Relaxed point defects in CaNi3Ga2 (P6/mmm)

Each is one defect in a periodic cell, named by the atoms that it adds and removes. Nearby atoms may have rearranged, and its site needn't be the most stable one. Unless it was free, the lattice is the bulk crystal's, which may come from another functional.

One Ca vacancy (Ca8Ga18Ni27), relaxed in r2SCAN:
53
Lattice="8.9928 0 -3.8098 -4.4964 7.788 -3.8098 4.4964 7.788 3.8098" pbc="T T T"
Ga 7.473 2.632 -3.774
Ga 2.994 5.185 -3.831
Ga 6.016 5.156 -3.845
Ga -1.458 7.788 -3.774
Ga 1.458 7.788 -3.845
Ga 7.502 7.788 -3.831
Ga 2.994 10.391 -3.831
Ga 6.016 10.42 -3.845
Ga 7.473 12.944 -3.774
Ca 4.496 7.788 -3.553
Ni 4.498 5.141 -1.959
Ni 2.203 6.466 -1.959
Ni 6.788 6.463 -1.959
Ni 2.203 9.11 -1.959
Ni 6.788 9.113 -1.959
Ni 4.498 10.435 -1.959
Ni 2.293 1.322 -1.851
Ni 6.735 1.303 -1.905
Ni -0.001 2.647 -1.851
Ni 8.993 2.607 -1.905
Ni 2.248 3.894 -1.905
Ni 6.724 3.93 -1.865
Ni -2.239 6.485 -1.905
Ni 11.197 6.463 -1.851
Ni 0.041 7.788 -1.865
Ni 8.993 7.788 -1.905
Ni -2.239 9.091 -1.905
Ni 11.197 9.113 -1.851
Ni 6.724 11.646 -1.865
Ni 2.248 11.682 -1.905
Ni -0.001 12.929 -1.851
Ni 8.993 12.969 -1.905
Ni 2.293 14.254 -1.851
Ni 6.735 14.272 -1.905
Ga 1.503 2.603 0.021
Ca 4.496 2.666 0
Ca 0.06 5.227 0
Ca 8.932 5.227 0
Ga 3.113 5.391 -0.01
Ga 5.88 5.391 0.01
Ga 1.729 7.788 0.01
Ga 7.264 7.788 -0.01
Ga 10.484 7.788 0.021
Ga 3.113 10.184 -0.01
Ga 5.88 10.184 0.01
Ca 0.06 10.349 0
Ca 8.932 10.349 0
Ca 4.496 12.91 0
Ga 1.503 12.973 0.021
Ni 2.269 3.93 1.865
Ni 8.951 7.788 1.865
Ni 2.269 11.646 1.865
Ca 4.496 7.788 3.553

One Ni vacancy (Ca9Ga18Ni26), relaxed in r2SCAN:
53
Lattice="8.9928 0 -3.8098 -4.4964 7.788 -3.8098 4.4964 7.788 3.8098" pbc="T T T"
Ca 4.496 8.001 -5.715
Ga 7.517 2.502 -3.775
Ca 0 5.198 -3.81
Ga 3.054 5.304 -3.817
Ga 5.937 5.304 -3.815
Ga -1.614 7.787 -3.821
Ga 1.614 7.787 -3.798
Ga 7.388 7.787 -3.793
Ga 3.032 10.29 -3.85
Ga 5.973 10.29 -3.845
Ca 0 10.38 -3.81
Ca 4.504 12.978 -3.795
Ga 7.552 13.092 -3.804
Ni 4.5 10.542 -1.987
Ni 2.389 1.381 -1.923
Ni 6.505 1.391 -1.908
Ni 6.67 3.838 -1.913
Ni -2.248 3.909 -1.907
Ni 2.24 3.894 -1.913
Ni 4.486 5.022 -1.905
Ni -2.127 6.444 -1.903
Ni 2.101 6.392 -1.902
Ni 6.9 6.376 -1.903
Ni 11.085 6.376 -1.907
Ni 0.017 7.764 -1.902
Ca 4.5 7.781 -1.923
Ni 8.993 7.774 -1.905
Ni -2.009 9.179 -1.902
Ni 2.108 9.169 -1.887
Ni 6.89 9.175 -1.888
Ni 11.095 9.175 -1.922
Ni -2.173 11.626 -1.897
Ni 2.257 11.682 -1.896
Ni 6.745 11.697 -1.903
Ni 0.01 12.81 -1.905
Ni 8.993 12.894 -1.905
Ni 2.395 14.18 -1.908
Ni 6.623 14.232 -1.907
Ni 4.479 15.552 -1.908
Ni -0.004 2.754 -1.823
Ga 1.465 2.503 0.04
Ca -0.007 5.19 -0.015
Ga 3.046 5.275 0.001
Ga 5.947 5.275 -0.001
Ga 1.618 7.773 0.004
Ga 7.375 7.773 -0.004
Ga 10.598 7.787 -0.017
Ga 3.109 10.29 0.001
Ga 5.884 10.29 -0.001
Ca 0.034 10.393 0.025
Ca 8.958 10.393 -0.025
Ga 1.443 13.092 0.007
Ca 4.493 7.781 1.923

One Ga vacancy (Ca9Ga17Ni27), relaxed in r2SCAN:
53
Lattice="8.9928 0 -3.8098 -4.4964 7.788 -3.8098 4.4964 7.788 3.8098" pbc="T T T"
Ca 4.52 7.788 -5.741
Ga 7.539 2.509 -3.813
Ca 4.497 2.6 -3.807
Ca -0.046 5.271 -3.813
Ga 3.042 5.275 -3.805
Ga 5.952 5.316 -3.838
Ga 1.624 7.788 -3.809
Ga 7.36 7.788 -3.812
Ca -0.046 10.305 -3.813
Ga 3.042 10.301 -3.805
Ga 5.952 10.26 -3.838
Ca 4.497 12.976 -3.807
Ga 7.539 13.067 -3.813
Ni -2.06 6.453 -1.956
Ni -2.06 9.123 -1.956
Ni 2.435 1.34 -1.859
Ni 6.598 1.384 -1.901
Ni -0.006 2.78 -1.9
Ni 8.986 2.772 -1.906
Ni 2.25 3.883 -1.884
Ni 6.744 3.901 -1.907
Ni 4.507 5.013 -1.909
Ni 2.091 6.398 -1.905
Ni 6.886 6.402 -1.9
Ni 11.089 6.403 -1.909
Ni -0.005 7.788 -1.881
Ca 4.491 7.788 -1.908
Ni 8.993 7.788 -1.905
Ni 2.091 9.178 -1.905
Ni 6.886 9.174 -1.9
Ni 11.089 9.173 -1.909
Ni 4.507 10.563 -1.909
Ni 2.25 11.693 -1.884
Ni 6.744 11.675 -1.907
Ni -0.006 12.796 -1.9
Ni 8.986 12.804 -1.906
Ni 2.435 14.236 -1.859
Ni 6.598 14.191 -1.901
Ga 1.435 2.46 0
Ca 0.003 5.191 -0.001
Ga 3.067 5.28 -0.002
Ga 5.947 5.288 0.026
Ga 1.625 7.788 -0.004
Ga 7.361 7.788 0.006
Ga 10.617 7.788 0.002
Ga 3.067 10.296 -0.002
Ga 5.947 10.288 0.026
Ca 0.003 10.385 -0.001
Ga 1.435 13.116 0
Ni 2.245 3.877 1.886
Ca 4.523 7.788 1.932
Ni 8.988 7.788 1.878
Ni 2.245 11.699 1.886
